Relaxed structures: I-42d CuAlS2(101) on P42/mnm SnO2(100)

3 cells of CuAlS2(101) on 6 of SnO2(100), with [11-1] along [001]; the film is strained by −0.1% and −1.3% in the plane and +0.8% along its normal. The learned potential PET-MAD placed the film on the substrate, for up to three pairs of terminations. DFT then relaxed up to 6 Å on each side of the interface, with the rest of the substrate held and the rest of the film rigid, and the same atoms of each slab alone.

The interface (24 Al, 24 Cu, 96 O, 48 S and 48 Sn atoms), relaxed in r2SCAN+rVV10:
240
Lattice="6.4097 0 0 0 14.2559 0 0 0 51.2" pbc="T T F"
O 3.204 1.725 6.889
O 6.409 1.725 6.889
O 3.204 6.477 6.889
O 6.409 6.477 6.889
O 3.204 11.229 6.889
O 6.409 11.229 6.889
Sn 1.601 2.321 7.924
Sn 4.806 2.321 7.924
Sn 1.601 7.073 7.924
Sn 4.806 7.073 7.924
Sn 1.601 11.825 7.924
Sn 4.806 11.825 7.924
O 0 3.425 8.783
O 3.205 3.425 8.783
O 0 8.177 8.783
O 3.205 8.177 8.783
O 0 12.929 8.783
O 3.205 12.929 8.783
O 1.601 0.973 9.441
O 4.806 0.973 9.441
O 1.601 5.725 9.441
O 4.806 5.725 9.441
O 1.601 10.477 9.441
O 4.806 10.477 9.441
Sn 3.203 0.005 10.325
Sn 6.408 0.005 10.325
Sn 3.203 4.757 10.325
Sn 6.408 4.757 10.325
Sn 3.203 9.509 10.325
Sn 6.408 9.509 10.325
O 1.601 3.822 11.233
O 4.806 3.822 11.233
O 1.601 8.574 11.233
O 4.806 8.574 11.233
O 1.601 13.326 11.233
O 4.806 13.326 11.233
O 0 1.451 11.785
O 3.205 1.451 11.785
O 0 6.203 11.785
O 3.205 6.203 11.785
O 0 10.955 11.785
O 3.205 10.955 11.785
Sn 1.602 2.376 12.697
Sn 4.807 2.376 12.697
Sn 1.602 7.128 12.697
Sn 4.807 7.128 12.697
Sn 1.602 11.88 12.697
Sn 4.807 11.88 12.697
O 0 3.299 13.621
O 3.205 3.299 13.621
O 0 8.052 13.621
O 3.205 8.052 13.621
O 0 12.803 13.621
O 3.205 12.803 13.621
O 1.602 0.923 14.15
O 4.807 0.923 14.15
O 1.602 5.676 14.15
O 4.807 5.676 14.15
O 1.602 10.427 14.15
O 4.807 10.427 14.15
Sn 0 0 15.073
Sn 3.205 0 15.073
Sn 0 4.752 15.073
Sn 3.205 4.752 15.073
Sn 0 9.504 15.073
Sn 3.205 9.504 15.073
O 1.602 3.828 15.997
O 4.807 3.828 15.997
O 1.602 8.58 15.997
O 4.807 8.58 15.997
O 1.602 13.332 15.997
O 4.807 13.332 15.997
O 0 1.452 16.526
O 3.205 1.452 16.526
O 0 6.204 16.526
O 3.205 6.204 16.526
O 0 10.956 16.526
O 3.205 10.956 16.526
Sn 1.602 2.376 17.449
Sn 4.807 2.376 17.449
Sn 1.602 7.128 17.449
Sn 4.807 7.128 17.449
Sn 1.602 11.88 17.449
Sn 4.807 11.88 17.449
O 0 3.299 18.373
O 3.205 3.299 18.373
O 0 8.052 18.373
O 3.205 8.052 18.373
O 0 12.803 18.373
O 3.205 12.803 18.373
O 1.602 0.923 18.902
O 4.807 0.923 18.902
O 1.602 5.676 18.902
O 4.807 5.676 18.902
O 1.602 10.427 18.902
O 4.807 10.427 18.902
Sn 0 0 19.825
Sn 3.205 0 19.825
Sn 0 4.752 19.825
Sn 3.205 4.752 19.825
Sn 0 9.504 19.825
Sn 3.205 9.504 19.825
O 1.608 3.829 20.724
O 4.8 3.823 20.735
O 1.611 8.581 20.737
O 4.792 8.592 20.739
O 1.591 13.312 20.744
O 4.827 13.308 20.721
O 3.216 1.415 21.325
O 0.006 1.457 21.26
O 3.185 6.219 21.291
O 6.394 6.226 21.252
O 3.214 10.953 21.264
O 0.01 10.883 21.378
Sn 1.599 2.399 22.18
Sn 4.821 2.377 22.208
Sn 1.572 7.138 22.19
Sn 4.796 7.164 22.181
Sn 1.652 11.875 22.229
Sn 4.794 11.877 22.195
O 6.406 3.358 23.029
O 6.402 8.17 23.022
O 3.246 12.93 22.984
O 3.2 3.34 23.086
O 3.167 8.03 23.194
O 0.01 12.72 23.166
O 1.5 5.679 23.648
O 4.966 0.931 23.694
O 1.571 1.07 23.726
O 4.82 5.812 23.658
O 1.756 10.456 23.74
O 4.622 10.492 23.781
Sn 6.382 9.733 24.36
Sn 3.251 0.099 24.475
Sn 6.338 4.698 24.544
Sn 3.195 4.811 24.551
Sn 0.122 14.11 24.662
Sn 3.186 9.181 24.864
O 1.822 13.306 25.341
O 4.762 3.89 25.377
O 1.526 3.781 25.47
O 5.103 8.556 25.537
O 4.739 13.336 25.459
O 1.234 8.711 25.573
S 2.721 6.617 26.203
S 3.671 1.736 26.421
S 0.087 11.43 26.388
Al 6.406 7.912 26.616
Al 1.834 2.839 26.904
Al 4.537 12.316 26.868
S 3.323 10.391 27.245
S 0.612 0.946 27.266
S 5.928 5.792 27.284
Al 3.745 5.86 27.965
Al 4.992 1.251 28.129
Al 1.22 10.692 28.097
S 2.422 4.106 28.663
S 0.19 8.826 28.682
S 4.169 13.51 28.733
Cu 1.901 14.189 28.962
Cu 0.257 4.669 29.134
Cu 4.389 9.36 29.064
S 3.42 7.348 29.688
S 5.446 2.743 29.774
S 1.125 12.168 29.785
Cu 1.289 7.815 30.404
Cu 5.382 12.592 30.428
Cu 3.295 3.056 30.474
S 2.155 1.173 30.952
S 0.082 5.978 31.002
S 4.294 10.67 30.967
Al 0.047 1.73 31.531
Al 4.352 6.468 31.54
Al 2.184 11.225 31.547
S 3.257 4.581 32.152
S 1.121 9.333 32.152
S 5.394 14.085 32.152
Al 3.263 0.287 32.744
Al 1.126 5.039 32.744
Al 5.399 9.791 32.744
S 0.058 3.136 33.298
S 4.331 7.888 33.298
S 2.195 12.64 33.298
Cu 4.318 3.606 33.933
Cu 2.182 8.358 33.933
Cu 0.045 13.11 33.933
S 3.242 1.674 34.524
S 1.105 6.426 34.524
S 5.378 11.178 34.524
Cu 1.09 2.186 35.11
Cu 5.363 6.938 35.11
Cu 3.226 11.69 35.11
S 0.02 0.261 35.741
S 4.293 5.013 35.741
S 2.156 9.765 35.741
Al 4.299 0.747 36.294
Al 2.162 5.499 36.294
Al 0.026 10.251 36.294
S 1.085 3.615 36.899
S 5.359 8.367 36.899
S 3.222 13.118 36.899
Al 5.364 4.073 37.49
Al 3.227 8.825 37.49
Al 1.091 13.577 37.49
S 4.296 2.17 38.045
S 2.159 6.922 38.045
S 0.023 11.673 38.045
Cu 2.146 2.64 38.68
Cu 0.01 7.392 38.68
Cu 4.283 12.144 38.68
S 1.07 0.708 39.27
S 5.343 5.46 39.27
S 3.207 10.212 39.27
Cu 5.327 1.212 39.855
Cu 3.19 5.964 39.855
Cu 1.054 10.716 39.855
S 2.115 4.041 40.483
S 6.388 8.793 40.483
S 4.252 13.545 40.483
Al 6.399 4.527 41.035
Al 4.262 9.279 41.035
Al 2.126 14.031 41.035
S 5.256 2.666 41.62
S 3.119 7.418 41.62
S 0.983 12.17 41.62
Al 3.143 3.183 42.347
Al 1.007 7.935 42.347
Al 5.28 12.687 42.347
S 1.96 1.253 42.749
S 6.233 6.005 42.749
S 4.096 10.757 42.749
Cu 6.078 1.191 43.067
Cu 3.941 5.943 43.067
Cu 1.805 10.695 43.067
Cu 3.642 0.348 43.693
Cu 1.506 5.1 43.693
Cu 5.779 9.852 43.693
S 3.327 4.216 44.307
S 1.19 8.968 44.307
S 5.464 13.72 44.307

The strained slab of I-42d CuAlS2(101) alone (24 Al, 24 Cu and 48 S atoms), relaxed in r2SCAN+rVV10:
96
Lattice="6.4097 0 0 0 14.2559 0 0 0 32" pbc="T T F"
S 4.354 2.241 6.963
S 2.217 6.994 6.962
S 0.08 11.745 6.963
S 1.12 0.763 7.936
S 5.393 5.516 7.936
S 3.256 10.267 7.936
Al 2.545 2.412 8.116
Al 0.409 7.164 8.116
Al 4.682 11.915 8.116
Al 5.48 1.329 8.621
Al 3.343 6.081 8.621
Al 1.207 10.833 8.621
S 2.193 4.22 9.338
S 0.056 8.972 9.337
S 4.33 13.723 9.338
Cu 6.408 4.711 9.812
Cu 4.271 9.463 9.812
Cu 2.135 14.215 9.812
S 5.456 2.688 10.46
S 3.319 7.439 10.46
S 1.183 12.191 10.46
Cu 3.29 3.17 11.035
Cu 1.154 7.922 11.035
Cu 5.427 12.674 11.035
S 2.18 1.269 11.704
S 0.043 6.021 11.704
S 4.316 10.773 11.704
Al 0.043 1.747 12.247
Al 4.316 6.499 12.247
Al 2.18 11.251 12.247
S 3.249 4.607 12.856
S 1.113 9.359 12.856
S 5.386 14.11 12.856
Al 3.254 0.313 13.447
Al 1.118 5.065 13.447
Al 5.391 9.817 13.447
S 0.05 3.162 14.002
S 4.323 7.914 14.002
S 2.187 12.666 14.002
Cu 4.31 3.632 14.636
Cu 2.173 8.384 14.636
Cu 0.037 13.136 14.636
S 3.234 1.7 15.227
S 1.097 6.452 15.227
S 5.37 11.204 15.227
Cu 1.081 2.212 15.813
Cu 5.355 6.964 15.813
Cu 3.218 11.716 15.813
S 0.012 0.287 16.445
S 4.285 5.039 16.445
S 2.148 9.791 16.445
Al 4.291 0.773 16.997
Al 2.154 5.525 16.997
Al 0.018 10.277 16.997
S 1.077 3.64 17.603
S 5.351 8.392 17.603
S 3.214 13.144 17.603
Al 5.356 4.099 18.194
Al 3.219 8.851 18.194
Al 1.083 13.603 18.194
S 4.288 2.196 18.748
S 2.151 6.947 18.748
S 0.015 11.699 18.748
Cu 2.138 2.666 19.383
Cu 0.002 7.418 19.383
Cu 4.275 12.17 19.383
S 1.062 0.734 19.974
S 5.335 5.486 19.974
S 3.198 10.238 19.974
Cu 5.319 1.238 20.559
Cu 3.182 5.99 20.559
Cu 1.046 10.742 20.559
S 2.107 4.067 21.186
S 6.38 8.819 21.186
S 4.244 13.571 21.186
Al 6.391 4.553 21.739
Al 4.254 9.305 21.739
Al 2.118 14.057 21.739
S 5.248 2.692 22.323
S 3.111 7.444 22.323
S 0.975 12.196 22.323
Al 3.135 3.209 23.051
Al 0.999 7.961 23.051
Al 5.272 12.713 23.051
S 1.951 1.279 23.452
S 6.224 6.031 23.452
S 4.088 10.783 23.452
Cu 6.069 1.217 23.771
Cu 3.933 5.969 23.771
Cu 1.796 10.721 23.771
Cu 3.634 0.374 24.397
Cu 1.498 5.126 24.397
Cu 5.771 9.878 24.397
S 3.319 4.242 25.01
S 1.182 8.994 25.01
S 5.455 13.746 25.01

The interface (24 Al, 24 Cu, 96 O, 48 S and 48 Sn atoms), relaxed in r2SCAN+rVV10:
240
Lattice="6.4097 0 0 0 14.2559 0 0 0 51.84" pbc="T T F"
O 3.204 1.725 6.781
O 6.409 1.725 6.781
O 3.204 6.477 6.781
O 6.409 6.477 6.781
O 3.204 11.229 6.781
O 6.409 11.229 6.781
Sn 1.601 2.321 7.816
Sn 4.806 2.321 7.816
Sn 1.601 7.073 7.816
Sn 4.806 7.073 7.816
Sn 1.601 11.825 7.816
Sn 4.806 11.825 7.816
O 0 3.425 8.675
O 3.205 3.425 8.675
O 0 8.177 8.675
O 3.205 8.177 8.675
O 0 12.929 8.675
O 3.205 12.929 8.675
O 1.601 0.973 9.332
O 4.806 0.973 9.332
O 1.601 5.725 9.332
O 4.806 5.725 9.332
O 1.601 10.477 9.332
O 4.806 10.477 9.332
Sn 3.203 0.005 10.217
Sn 6.408 0.005 10.217
Sn 3.203 4.757 10.217
Sn 6.408 4.757 10.217
Sn 3.203 9.509 10.217
Sn 6.408 9.509 10.217
O 1.601 3.822 11.125
O 4.806 3.822 11.125
O 1.601 8.574 11.125
O 4.806 8.574 11.125
O 1.601 13.326 11.125
O 4.806 13.326 11.125
O 0 1.451 11.676
O 3.205 1.451 11.676
O 0 6.203 11.676
O 3.205 6.203 11.676
O 0 10.955 11.676
O 3.205 10.955 11.676
Sn 1.602 2.376 12.589
Sn 4.807 2.376 12.589
Sn 1.602 7.128 12.589
Sn 4.807 7.128 12.589
Sn 1.602 11.88 12.589
Sn 4.807 11.88 12.589
O 0 3.299 13.513
O 3.205 3.299 13.513
O 0 8.052 13.513
O 3.205 8.052 13.513
O 0 12.803 13.513
O 3.205 12.803 13.513
O 1.602 0.923 14.042
O 4.807 0.923 14.042
O 1.602 5.676 14.042
O 4.807 5.676 14.042
O 1.602 10.427 14.042
O 4.807 10.427 14.042
Sn 0 0 14.965
Sn 3.205 0 14.965
Sn 0 4.752 14.965
Sn 3.205 4.752 14.965
Sn 0 9.504 14.965
Sn 3.205 9.504 14.965
O 1.602 3.828 15.889
O 4.807 3.828 15.889
O 1.602 8.58 15.889
O 4.807 8.58 15.889
O 1.602 13.332 15.889
O 4.807 13.332 15.889
O 0 1.452 16.418
O 3.205 1.452 16.418
O 0 6.204 16.418
O 3.205 6.204 16.418
O 0 10.956 16.418
O 3.205 10.956 16.418
Sn 1.602 2.376 17.341
Sn 4.807 2.376 17.341
Sn 1.602 7.128 17.341
Sn 4.807 7.128 17.341
Sn 1.602 11.88 17.341
Sn 4.807 11.88 17.341
O 0 3.299 18.265
O 3.205 3.299 18.265
O 0 8.052 18.265
O 3.205 8.052 18.265
O 0 12.803 18.265
O 3.205 12.803 18.265
O 1.602 0.923 18.794
O 4.807 0.923 18.794
O 1.602 5.676 18.794
O 4.807 5.676 18.794
O 1.602 10.427 18.794
O 4.807 10.427 18.794
Sn 0 0 19.717
Sn 3.205 0 19.717
Sn 0 4.752 19.717
Sn 3.205 4.752 19.717
Sn 0 9.504 19.717
Sn 3.205 9.504 19.717
O 1.603 3.82 20.63
O 4.803 3.825 20.625
O 1.599 8.577 20.631
O 4.814 8.567 20.624
O 1.604 13.317 20.609
O 4.805 13.321 20.627
O 3.201 1.438 21.204
O 6.4 1.434 21.205
O 0.008 6.181 21.208
O 3.203 6.191 21.193
O 3.215 10.921 21.206
O 6.407 10.939 21.186
Sn 1.605 2.394 22.108
Sn 4.788 2.402 22.095
Sn 1.6 7.146 22.101
Sn 4.821 7.132 22.096
Sn 1.601 11.88 22.064
Sn 4.814 11.888 22.098
O 6.394 3.362 22.94
O 3.221 8.12 22.922
O 0.018 12.87 22.943
O 3.188 12.865 22.932
O 3.201 3.373 23.032
O 0.004 8.127 23.017
O 1.589 1.027 23.632
O 4.794 1.084 23.677
O 1.6 5.833 23.672
O 4.79 5.814 23.665
O 1.619 10.594 23.66
O 4.845 10.553 23.656
Sn 6.408 4.718 24.415
Sn 3.231 9.477 24.384
Sn 3.211 14.195 24.447
Sn 6.367 14.203 24.461
Sn 3.16 4.746 24.611
Sn 0.057 9.482 24.587
O 4.781 13.29 25.306
O 1.513 3.924 25.446
O 1.718 8.7 25.431
O 4.85 4.076 25.515
O 4.784 8.775 25.5
O 1.591 13.615 25.517
S 2.885 6.285 27.021
S 0.433 10.973 27.045
S 4.938 1.384 27.092
Cu 3.801 8.23 27.181
Cu 5.409 3.454 27.347
Cu 1.271 12.92 27.35
Cu 1.032 6.893 28.086
Cu 3.147 2.13 28.194
Cu 5.129 11.753 28.183
S 5.975 5.184 28.52
S 3.733 9.961 28.517
S 1.657 0.417 28.592
Al 1.526 10.379 28.917
Al 5.871 0.889 29.027
Al 3.783 5.623 28.951
S 0.531 8.458 29.614
S 2.705 3.742 29.653
S 4.815 13.26 29.751
Al 4.793 8.898 30.228
Al 0.564 4.153 30.266
Al 2.662 13.626 30.314
S 5.902 2.263 30.832
S 3.749 6.987 30.78
S 1.604 11.703 30.788
Cu 3.741 2.73 31.426
Cu 1.598 7.496 31.408
Cu 5.888 12.199 31.464
S 0.545 5.551 32.036
S 4.807 10.268 32.026
S 2.671 0.798 32.054
Cu 0.51 1.292 32.619
Cu 4.783 6.044 32.619
Cu 2.646 10.796 32.619
S 3.713 4.12 33.25
S 1.576 8.872 33.25
S 5.849 13.624 33.25
Al 1.582 4.606 33.803
Al 5.855 9.358 33.803
Al 3.719 14.11 33.803
S 0.506 2.721 34.408
S 4.779 7.473 34.408
S 2.642 12.225 34.408
Al 4.784 3.179 34.999
Al 2.647 7.931 34.999
Al 0.511 12.683 34.999
S 3.716 1.276 35.554
S 1.58 6.028 35.554
S 5.853 10.78 35.554
Cu 1.566 1.747 36.188
Cu 5.839 6.499 36.188
Cu 3.703 11.251 36.188
S 4.763 4.567 36.779
S 2.627 9.319 36.779
S 0.49 14.07 36.779
Cu 4.747 0.326 37.365
Cu 2.611 5.078 37.365
Cu 0.474 9.83 37.365
S 1.541 3.154 37.997
S 5.814 7.906 37.997
S 3.678 12.658 37.997
Al 5.82 3.64 38.549
Al 3.683 8.392 38.549
Al 1.547 13.143 38.549
S 4.743 1.755 39.155
S 2.607 6.507 39.155
S 0.47 11.259 39.155
Al 2.612 2.213 39.746
Al 0.475 6.965 39.746
Al 4.748 11.717 39.746
S 1.538 0.314 40.291
S 5.811 5.066 40.291
S 3.675 9.818 40.291
Cu 5.801 0.725 40.972
Cu 3.664 5.477 40.972
Cu 1.528 10.229 40.972
S 2.546 3.577 41.535
S 0.409 8.329 41.535
S 4.683 13.081 41.535
Cu 0.388 4.257 42.187
Cu 4.661 9.009 42.187
Cu 2.524 13.761 42.187
S 5.731 2.273 42.644
S 3.595 7.025 42.644
S 1.458 11.777 42.644
Al 3.576 2.654 43.362
Al 1.44 7.405 43.362
Al 5.713 12.157 43.362
Al 0.448 0.802 43.849
Al 4.721 5.554 43.849
Al 2.584 10.306 43.849
S 2.622 0.764 44.076
S 0.486 5.516 44.076
S 4.759 10.268 44.076
S 3.635 4.108 45.011
S 1.498 8.86 45.011
S 5.771 13.612 45.011

The strained slab of I-42d CuAlS2(101) alone (24 Al, 24 Cu and 48 S atoms), relaxed in r2SCAN+rVV10:
96
Lattice="6.4097 0 0 0 14.2559 0 0 0 32" pbc="T T F"
S 4.913 1.467 6.996
S 2.776 6.218 6.996
S 0.64 10.97 6.996
Cu 5.479 3.425 7.547
Cu 3.342 8.177 7.547
Cu 1.206 12.929 7.547
Cu 3.213 2.204 8.22
Cu 1.076 6.956 8.22
Cu 5.35 11.708 8.22
S 1.651 0.513 8.535
S 5.924 5.265 8.535
S 3.788 10.017 8.535
Al 5.84 0.935 8.947
Al 3.703 5.688 8.947
Al 1.566 10.439 8.947
S 2.674 3.783 9.677
S 0.537 8.535 9.677
S 4.81 13.287 9.677
Al 0.523 4.183 10.265
Al 4.796 8.935 10.265
Al 2.66 13.687 10.265
S 5.887 2.27 10.804
S 3.751 7.022 10.804
S 1.614 11.774 10.804
Cu 3.739 2.754 11.421
Cu 1.603 7.506 11.421
Cu 5.876 12.258 11.421
S 2.666 0.823 12.036
S 0.529 5.575 12.036
S 4.803 10.327 12.036
Cu 0.5 1.322 12.614
Cu 4.773 6.074 12.614
Cu 2.636 10.825 12.614
S 3.703 4.149 13.246
S 1.567 8.901 13.246
S 5.84 13.653 13.246
Al 1.572 4.635 13.798
Al 5.846 9.387 13.798
Al 3.709 14.139 13.798
S 0.496 2.75 14.403
S 4.769 7.502 14.403
S 2.632 12.254 14.403
Al 4.774 3.208 14.995
Al 2.637 7.96 14.995
Al 0.501 12.712 14.995
S 3.706 1.305 15.549
S 1.57 6.057 15.549
S 5.843 10.809 15.549
Cu 1.556 1.776 16.184
Cu 5.83 6.528 16.184
Cu 3.693 11.28 16.184
S 4.753 4.596 16.774
S 2.617 9.348 16.774
S 0.48 14.1 16.774
Cu 4.738 0.355 17.361
Cu 2.601 5.107 17.361
Cu 0.465 9.859 17.361
S 1.531 3.183 17.992
S 5.804 7.935 17.992
S 3.668 12.687 17.992
Al 5.81 3.669 18.545
Al 3.674 8.421 18.545
Al 1.537 13.173 18.545
S 4.734 1.784 19.15
S 2.597 6.536 19.15
S 0.46 11.288 19.15
Al 2.602 2.242 19.742
Al 0.466 6.994 19.742
Al 4.739 11.746 19.742
S 1.528 0.343 20.287
S 5.802 5.095 20.287
S 3.665 9.847 20.287
Cu 5.791 0.754 20.968
Cu 3.654 5.506 20.968
Cu 1.518 10.258 20.968
S 2.536 3.606 21.53
S 0.4 8.358 21.53
S 4.673 13.11 21.53
Cu 0.378 4.286 22.182
Cu 4.651 9.038 22.182
Cu 2.514 13.79 22.182
S 5.721 2.302 22.639
S 3.585 7.054 22.639
S 1.448 11.806 22.639
Al 3.567 2.683 23.358
Al 1.43 7.434 23.358
Al 5.703 12.186 23.358
Al 0.438 0.831 23.844
Al 4.711 5.583 23.844
Al 2.574 10.335 23.844
S 2.612 0.793 24.072
S 0.476 5.545 24.072
S 4.749 10.297 24.072
S 3.625 4.138 25.006
S 1.488 8.889 25.006
S 5.761 13.641 25.006
